Relaxed surfaces of Ti2CuSi2 (P4/mbm)

Miller indices refer to the conventional cell with roughly a = 6.3 Å, c = 3.6 Å. A slab's termination, or an adsorbate's site, needn't be the most stable one. Unless it was free, the lattice is the bulk crystal's, which may come from another functional.

A (201) slab (10 Cu, 20 Si and 20 Ti atoms), relaxed in r2SCAN:
50
Lattice="6.1645 0 0 0 9.6747 0 0 0 25.4586" pbc="T T F"
Si 5.269 1.413 7.207
Si 3.978 6.25 7.207
Ti 4.12 3.592 7.74
Ti 5.127 8.43 7.74
Cu 3.146 0.972 8.144
Cu 6.101 5.81 8.144
Si 0.88 0.385 8.325
Si 2.202 5.222 8.325
Ti 1.013 2.968 8.434
Ti 2.069 7.805 8.434
Si 5.346 4.274 9.756
Si 3.901 9.111 9.756
Ti 5.16 1.626 9.987
Ti 4.087 6.463 9.987
Cu 3.079 3.794 10.363
Cu 0.003 8.631 10.363
Ti 2.006 1.021 10.665
Ti 1.076 5.858 10.665
Si 0.833 3.245 10.996
Si 2.249 8.082 10.996
Si 3.897 2.331 12.093
Si 5.349 7.168 12.093
Ti 5.119 4.532 12.37
Ti 4.128 9.369 12.37
Cu 0 1.819 12.729
Cu 3.082 6.656 12.729
Ti 2.036 3.943 13.089
Ti 1.046 8.78 13.089
Si 2.267 1.307 13.365
Si 0.815 6.144 13.365
Si 5.331 0.393 14.463
Si 3.916 5.23 14.463
Ti 4.159 2.617 14.794
Ti 5.088 7.454 14.794
Cu 6.161 4.681 15.096
Cu 3.086 9.519 15.096
Ti 1.005 2.012 15.471
Ti 2.077 6.849 15.471
Si 2.263 4.201 15.703
Si 0.819 9.039 15.703
Ti 5.152 0.67 17.025
Ti 4.095 5.507 17.025
Si 5.285 3.253 17.133
Si 3.962 8.09 17.133
Cu 3.019 2.665 17.315
Cu 0.064 7.503 17.315
Ti 2.045 0.045 17.718
Ti 1.037 4.883 17.718
Si 0.895 2.225 18.251
Si 2.187 7.062 18.251

A (211) slab (20 Cu, 40 Si and 40 Ti atoms), relaxed in r2SCAN:
100
Lattice="9.4817 0 0 4.3978 13.4817 0 0 0 25.7832" pbc="T T F"
Cu 0.171 0.407 7.937
Si 3.505 2.609 7.993
Si 10.012 4.253 7.993
Si 10.429 9.369 8.012
Si 7.531 10.971 8.032
Ti 5.512 4.14 8.295
Ti 12.471 10.856 8.297
Ti 2.841 0.156 8.536
Si 7.896 5.03 8.549
Si 4.822 6.714 8.506
Ti 9.729 6.922 8.513
Si 11.771 13.474 8.467
Cu 5.501 1.419 8.638
Ti 8.107 2.489 8.634
Cu 2.953 8.164 8.626
Ti 5.642 9.181 8.583
Si 5.396 11.75 8.558
Ti 2.789 4.977 8.943
Ti 9.77 11.751 8.955
Cu 1.439 2.496 9.422
Cu 8.442 9.334 9.538
Ti 7.001 6.805 10.107
Ti 0.124 0.008 10.355
Si 4.548 0.184 10.418
Si 11.459 6.93 10.384
Si 4.913 5.289 10.45
Si 11.882 12.031 10.455
Ti 4.148 2.826 10.601
Ti 9.673 4.958 10.642
Ti 11.103 9.567 10.61
Cu 6.95 3.969 10.721
Cu 4.42 10.681 10.707
Ti 7.131 11.717 10.682
Si 8.962 2.569 10.93
Si 9.305 7.616 10.95
Si 6.438 9.313 10.887
Si 2.415 0.876 10.982
Ti 4.288 7.767 11.047
Ti 6.843 1.022 11.052
Cu 2.923 5.231 11.783
Cu 9.881 11.966 11.806
Ti 1.589 2.757 12.452
Ti 8.528 9.479 12.521
Si 5.992 2.828 12.59
Si 6.405 7.831 12.643
Si 3.444 9.563 12.589
Si 8.962 1.102 12.705
Ti 5.645 5.445 12.837
Ti 4.227 0.888 12.947
Cu 8.379 6.52 12.852
Ti 11.115 7.637 12.927
Ti 12.636 12.178 12.856
Cu 5.89 13.294 12.931
Si 10.391 5.231 13.078
Si 7.864 11.984 13.14
Si 3.88 3.505 13.194
Si 10.825 10.252 13.194
Ti 8.282 3.576 13.331
Ti 5.742 10.335 13.262
Cu 6.948 1.102 14
Cu 4.388 7.849 13.978
Ti 3.029 5.311 14.732
Ti 9.982 12.047 14.736
Si 7.456 5.456 14.802
Si 4.964 12.199 14.834
Si 10.391 3.764 14.853
Si 7.831 10.501 14.896
Ti 9.68 1.375 15.141
Cu 2.922 2.364 15.063
Ti 7.139 8.097 15.101
Cu 9.849 9.134 15.076
Ti 5.723 3.507 15.183
Ti 12.648 10.248 15.174
Si 4.959 1.044 15.333
Si 11.869 7.784 15.329
Si 5.323 6.149 15.365
Ti 9.747 6.325 15.428
Si 12.292 12.884 15.399
Ti 7.268 13.01 15.676
Cu 5.828 10.48 16.245
Cu 8.433 3.836 16.362
Ti 7.083 1.356 16.841
Ti 4.499 8.064 16.828
Ti 1.765 3.844 17.149
Cu 4.371 4.914 17.145
Si 1.976 1.303 17.234
Ti 7.031 6.177 17.248
Si 8.873 8.064 17.225
Ti 8.627 10.634 17.201
Cu 11.317 11.651 17.157
Si 2.499 6.341 17.316
Ti 4.541 12.893 17.27
Si 9.447 13.101 17.277
Ti 4.359 2.193 17.489
Ti 11.28 8.959 17.486
Si 9.341 2.08 17.79
Si 6.367 3.724 17.79
Cu 9.701 5.926 17.846
Si 6.738 8.844 17.751
Si 3.84 10.445 17.771

A (100) slab (6 Cu, 12 Si and 12 Ti atoms), relaxed in r2SCAN with the first 15 atoms held:
30
Lattice="3.7282 0 0 0 6.1645 0 0 0 32.3785" pbc="T T F"
Ti 1.864 5.097 12.447
Si 0 0.815 12.699
Cu 0 3.082 13.515
Si 0 5.349 14.33
Ti 1.864 1.068 14.582
Ti 1.864 4.15 15.529
Si 0 2.267 15.782
Cu 0 0 16.597
Si 0 3.897 17.412
Ti 1.864 2.014 17.665
Ti 1.864 5.097 18.611
Si 0 0.815 18.864
Cu 0 3.082 19.679
Si 0 5.349 20.494
Ti 1.864 1.068 20.747
Cu 0 3.206 7.662
Si 0 5.508 8.058
Ti 1.864 0.984 8.482
Ti 1.864 4.229 9.319
Si 0 2.2 9.665
Cu 0 6.143 10.455
Si 0 3.902 11.227
Ti 1.864 2.014 11.497
Ti 1.864 4.165 21.736
Si 0 2.285 21.97
Cu 0 6.154 22.696
Si 0 3.859 23.716
Ti 1.864 1.91 23.789
Ti 1.864 5.268 24.619
Si 0 0.701 25.021

A (310) slab (12 Cu, 24 Si and 24 Ti atoms), relaxed in r2SCAN:
60
Lattice="3.7282 0 0 0 19.4939 0 0 0 25.3653" pbc="T T F"
Si 0 17.422 7.396
Ti 1.864 11.573 7.62
Si 0 1.53 7.678
Si 0 6.322 7.745
Ti 1.864 8.029 7.716
Cu 0 3.913 8.03
Si 0 9.767 7.98
Cu 0 13.6 8.012
Ti 1.864 15.901 8.14
Ti 1.864 19.071 8.064
Si 0 11.691 9.339
Ti 1.864 2.281 9.429
Ti 1.864 5.575 9.365
Si 0 15.18 9.692
Si 0 0.451 9.753
Cu 0 7.807 9.77
Cu 0 17.555 9.789
Ti 1.864 10.015 10.067
Ti 1.864 13.258 10.09
Si 0 3.826 10.295
Si 0 5.923 11.24
Ti 1.864 19.212 11.331
Ti 1.864 15.962 11.411
Si 0 9.286 11.64
Cu 0 1.929 11.709
Cu 0 11.684 11.721
Si 0 14.118 11.755
Ti 1.864 7.436 12.013
Ti 1.864 4.203 12.082
Si 0 17.493 12.172
Si 0 0.051 13.193
Ti 1.864 13.342 13.283
Ti 1.864 10.109 13.352
Si 0 3.427 13.61
Cu 0 5.86 13.644
Si 0 8.259 13.726
Cu 0 15.616 13.656
Ti 1.864 1.583 13.954
Ti 1.864 17.827 14.034
Si 0 11.621 14.125
Si 0 13.718 15.07
Ti 1.864 4.286 15.275
Ti 1.864 7.529 15.299
Cu 0 9.738 15.596
Si 0 17.094 15.612
Cu 0 19.484 15.576
Si 0 2.365 15.673
Ti 1.864 15.264 15.936
Si 0 5.853 16.027
Ti 1.864 11.969 16.001
Ti 1.864 1.644 17.225
Cu 0 13.632 17.336
Ti 1.864 17.967 17.302
Cu 0 3.944 17.353
Si 0 7.777 17.385
Ti 1.864 9.516 17.649
Si 0 11.222 17.62
Ti 1.864 5.972 17.745
Si 0 16.015 17.687
Si 0 0.123 17.97

A (301) slab (12 Cu, 24 Si and 24 Ti atoms), relaxed in r2SCAN with the first 25 atoms held:
60
Lattice="6.1645 0 0 0 12.7709 0 0 0 25.4623" pbc="T T F"
Si 2.267 9.402 10.763
Cu 3.082 5.042 10.949
Ti 1.068 7.19 10.914
Ti 5.097 2.894 10.985
Si 3.897 0.683 11.135
Si 0.815 4.649 11.663
Cu 0 0.289 11.849
Ti 2.014 2.437 11.814
Ti 4.15 10.912 11.884
Si 5.349 8.701 12.035
Si 2.267 12.667 12.563
Cu 3.082 8.308 12.749
Ti 1.068 10.455 12.713
Ti 5.097 6.16 12.784
Si 3.897 3.948 12.935
Si 0.815 7.914 13.463
Cu 0 3.555 13.649
Ti 2.014 5.703 13.613
Ti 4.15 1.407 13.684
Si 5.349 11.966 13.835
Si 2.267 3.161 14.362
Ti 1.068 0.95 14.513
Cu 3.082 11.573 14.548
Ti 5.097 9.425 14.584
Si 3.897 7.213 14.734
Si 3.948 6.888 7.412
Ti 5.191 9.048 7.61
Cu 2.969 11.236 7.672
Si 0.675 10.926 7.894
Si 5.264 2.162 8.296
Ti 2.003 8.704 8.3
Ti 4.091 4.4 8.421
Cu 6.098 6.634 8.409
Si 2.187 6.118 8.734
Ti 1.003 3.902 9.206
Ti 5.172 12.395 9.197
Cu 3.113 1.854 9.265
Si 3.946 10.182 9.394
Si 0.84 1.383 9.657
Ti 1.954 11.897 10.02
Ti 4.1 7.627 10.083
Cu 0.02 9.807 10.081
Si 5.34 5.436 10.265
Si 0.833 11.174 15.226
Cu 0.034 6.813 15.383
Ti 2.063 8.957 15.429
Ti 4.225 4.73 15.457
Si 5.318 2.462 15.833
Cu 3.054 1.914 16.182
Ti 0.965 4.224 16.294
Si 2.345 6.346 16.293
Ti 5.168 12.718 16.29
Si 3.966 10.519 16.749
Cu 0.056 10.033 17.098
Ti 2.059 12.221 17.082
Si 0.908 1.698 17.202
Ti 4.213 7.971 17.172
Si 5.477 5.748 17.475
Ti 0.907 7.62 17.822
Si 2.216 9.738 18.085

A (221) slab (12 Cu, 24 Si and 24 Ti atoms), relaxed in r2SCAN:
60
Lattice="8.7179 0 0 4.359 8.637 0 0 0 25.9894" pbc="T T F"
Si 6.475 4.717 7.289
Ti 5.066 6.707 7.695
Ti 6.498 2.284 8.117
Si 12.01 8.499 8.144
Si 9.639 8.466 8.201
Cu 8.596 4.174 8.446
Cu 4.388 4.25 8.456
Ti 10.885 6.223 8.717
Si 2.146 3.615 8.862
Si 6.627 8.037 9.08
Ti 9.351 1.409 9.284
Ti 3.741 1.504 9.338
Ti 6.55 5.504 9.806
Cu 4.369 7.487 10.211
Cu 8.699 7.48 10.206
Si 5.394 3.129 10.257
Si 7.692 3.086 10.251
Ti 6.541 0.707 10.51
Si 2.155 2.592 11.08
Ti 3.651 4.76 11.071
Ti 9.402 4.751 11.081
Si 10.884 6.928 11.076
Ti 2.169 0.086 11.631
Si 5.394 6.359 12.048
Cu 4.338 2.039 12.075
Cu 8.736 2.025 12.073
Si 7.692 6.369 12.053
Ti 6.561 4.018 12.46
Si 6.539 1.535 12.932
Ti 9.396 7.969 13.01
Ti 12.399 7.961 12.979
Si 10.897 5.758 13.057
Ti 2.157 3.275 13.53
Si 1.026 0.924 13.936
Si 3.324 0.934 13.941
Cu 4.38 5.255 13.914
Cu 8.7 5.269 13.916
Ti 6.549 7.208 14.359
Si 6.552 0.365 14.913
Ti 5.067 2.533 14.919
Ti 8.034 2.542 14.908
Si 6.563 4.702 14.909
Ti 10.894 6.587 15.479
Si 3.324 4.164 15.732
Si 9.744 4.208 15.739
Cu 4.378 8.45 15.783
Cu 8.708 8.444 15.778
Ti 2.168 1.789 16.184
Ti 4.977 5.789 16.651
Ti 8.084 5.884 16.705
Si 6.45 7.894 16.909
Si 6.571 3.679 17.127
Ti 6.551 1.07 17.272
Cu 4.33 3.043 17.533
Cu 8.84 3.12 17.543
Si 9.784 7.431 17.846
Si 12.156 7.464 17.789
Ti 10.938 5.009 17.872
Ti 3.652 0.587 18.294
Si 2.243 2.576 18.7
